Relaxed surfaces of Pt5InSi (P4/mmm)

Miller indices refer to the conventional cell with roughly a = 4.0 Å, c = 7.1 Å. A slab's termination, or an adsorbate's site, needn't be the most stable one. Unless it was free, the lattice is the bulk crystal's, which may come from another functional.

A (112) slab (5 In, 25 Pt and 5 Si atoms), relaxed in PBEsol:
35
Lattice="5.5823 0 0 0 8.9865 0 0 0 23.4914" pbc="T T F"
In 2.791 5.542 7.213
Pt 1.368 3.059 7.29
Pt 4.214 3.059 7.29
Si 2.791 1.018 7.422
Pt 0 5.502 7.377
Pt 1.39 7.987 7.594
Pt 4.192 7.987 7.594
Pt 1.388 1.244 9.369
Pt 4.194 1.244 9.369
In 0 3.801 9.597
Pt 2.791 3.771 9.575
Si 0 8.247 9.55
Pt 1.409 6.255 9.768
Pt 4.174 6.255 9.768
Pt 1.395 8.536 11.542
Pt 4.187 8.536 11.542
Pt 0 2.051 11.746
In 2.791 2.051 11.746
Si 2.791 6.545 11.746
Pt 1.395 4.554 11.949
Pt 4.187 4.554 11.949
Pt 1.409 6.834 13.723
Pt 4.174 6.834 13.723
In 0 0.302 13.895
Pt 2.791 0.331 13.916
Si 0 4.842 13.941
Pt 1.388 2.858 14.123
Pt 4.194 2.858 14.123
Pt 1.39 5.102 15.897
Pt 4.192 5.102 15.897
Si 2.791 3.085 16.07
Pt 0 7.588 16.114
Pt 1.368 1.044 16.201
Pt 4.214 1.044 16.201
In 2.791 7.547 16.279

A (001) slab (2 In, 10 Pt and 2 Si atoms), relaxed in PBEsol with the first 5 atoms held:
14
Lattice="3.9473 0 0 0 3.9473 0 0 0 26.3406" pbc="T T F"
Pt 0 0 12.128
In 1.974 1.974 12.128
Pt 1.974 0 14.212
Pt 0 1.974 14.212
Si 0 0 15.649
Pt 1.974 0 7.204
Pt 0 1.974 7.204
Si 0 0 8.569
Pt 1.974 0 10.067
Pt 0 1.974 10.067
Pt 1.974 0 17.084
Pt 0 1.974 17.084
Pt 0 0 19.088
In 1.974 1.974 19.24

A (111) slab (8 In, 40 Pt and 8 Si atoms), relaxed in PBEsol:
56
Lattice="5.5823 0 0 0 15.1508 0 0 0 24.7191" pbc="T T F"
Si 0 2.941 7.698
Pt 1.435 1.151 7.904
Pt 4.147 1.151 7.904
Pt 1.435 8.987 8.188
Pt 4.147 8.987 8.188
In 0 13.906 8.242
In 2.791 6.581 8.305
Pt 0 6.641 8.462
Pt 2.791 13.97 8.574
Pt 1.413 4.252 8.966
Pt 4.169 4.252 8.966
Pt 1.453 11.614 9.033
Pt 4.129 11.614 9.033
Si 2.791 2.258 9.627
Si 0 9.84 9.87
Pt 1.397 0.373 10.505
Pt 4.185 0.373 10.505
Pt 1.399 7.926 10.664
Pt 4.183 7.926 10.664
Pt 0 13.098 10.951
In 0 5.534 11.064
Pt 2.791 5.528 11.119
In 2.791 13.051 11.129
Pt 1.409 3.056 11.491
Pt 4.173 3.056 11.491
Pt 1.402 10.642 11.67
Pt 4.18 10.642 11.67
Si 0 1.229 12.281
Si 2.791 8.78 12.438
Pt 1.389 14.518 13.05
Pt 4.193 14.518 13.05
Pt 1.382 6.953 13.228
Pt 4.2 6.953 13.228
Pt 0 4.481 13.6
In 0 12.109 13.59
In 2.791 4.475 13.655
Pt 2.791 12.062 13.769
Pt 1.392 2.083 14.055
Pt 4.19 2.083 14.055
Pt 1.394 9.636 14.214
Pt 4.188 9.636 14.214
Si 2.791 0.169 14.849
Si 0 7.75 15.092
Pt 1.338 13.546 15.686
Pt 4.244 13.546 15.686
Pt 1.378 5.757 15.753
Pt 4.204 5.757 15.753
Pt 0 11.189 16.145
Pt 2.791 3.368 16.257
In 0 3.428 16.414
Pt 1.356 1.022 16.531
Pt 4.226 1.022 16.531
In 2.791 11.254 16.477
Pt 1.356 8.858 16.815
Pt 4.226 8.858 16.815
Si 2.791 7.068 17.021

A (113) slab (12 In, 60 Pt and 12 Si atoms), relaxed in PBEsol:
84
Lattice="5.5823 0 0 0 21.8824 0 0 0 25.1193" pbc="T T F"
In 2.791 0.183 7.22
Pt 0 0.173 7.324
Pt 1.388 2.483 7.943
Pt 4.194 2.483 7.943
Pt 1.391 13.431 8.002
Pt 4.191 13.431 8.002
Si 2.791 4.447 8.151
Si 0 15.389 8.2
Pt 1.362 6.412 8.391
Pt 4.22 6.412 8.391
Pt 1.457 17.315 8.39
Pt 4.125 17.315 8.39
In 0 19.666 8.663
In 2.791 8.828 8.784
Pt 2.791 19.764 8.787
Pt 0 8.746 8.968
Pt 1.37 11.132 9.566
Pt 4.212 11.132 9.566
Pt 1.394 0.228 9.707
Pt 4.188 0.228 9.707
Si 0 2.253 9.91
Si 2.791 13.093 9.899
Pt 1.386 4.239 10.118
Pt 4.196 4.239 10.118
Pt 1.414 15.154 10.158
Pt 4.168 15.154 10.158
In 0 6.7 10.818
Pt 2.791 6.685 10.773
Pt 0 17.588 10.768
In 2.791 17.647 10.792
Pt 1.423 9.094 11.448
Pt 4.159 9.094 11.448
Pt 1.375 19.991 11.395
Pt 4.207 19.991 11.395
Si 0 11.043 11.611
Si 2.791 0.076 11.706
Pt 1.403 2.084 11.884
Pt 4.179 2.084 11.884
Pt 1.391 13.01 11.878
Pt 4.192 13.01 11.878
In 2.791 4.539 12.544
Pt 0 4.532 12.563
In 0 15.468 12.575
Pt 2.791 15.475 12.556
Pt 1.4 6.997 13.242
Pt 4.182 6.997 13.242
Pt 1.388 17.923 13.235
Pt 4.194 17.923 13.235
Si 0 19.931 13.413
Si 2.791 8.964 13.508
Pt 1.416 0.016 13.725
Pt 4.166 0.016 13.725
Pt 1.368 10.913 13.672
Pt 4.214 10.913 13.672
In 0 2.36 14.327
Pt 0 13.322 14.346
In 2.791 13.307 14.302
Pt 2.791 2.419 14.351
Pt 1.377 4.853 14.961
Pt 4.205 4.853 14.961
Pt 1.405 15.768 15.001
Pt 4.177 15.768 15.001
Si 0 6.914 15.221
Si 2.791 17.754 15.209
Pt 1.397 19.78 15.412
Pt 4.185 19.78 15.412
Pt 1.421 8.875 15.553
Pt 4.161 8.875 15.553
Pt 2.791 11.262 16.151
Pt 0 0.243 16.332
In 0 11.18 16.335
In 2.791 0.341 16.456
Pt 1.334 2.692 16.729
Pt 4.249 2.692 16.729
Pt 1.429 13.595 16.728
Pt 4.153 13.595 16.728
Si 2.791 4.618 16.919
Si 0 15.56 16.968
Pt 1.4 6.576 17.117
Pt 4.183 6.576 17.117
Pt 1.403 17.524 17.176
Pt 4.179 17.524 17.176
Pt 2.791 19.834 17.796
In 0 19.824 17.9
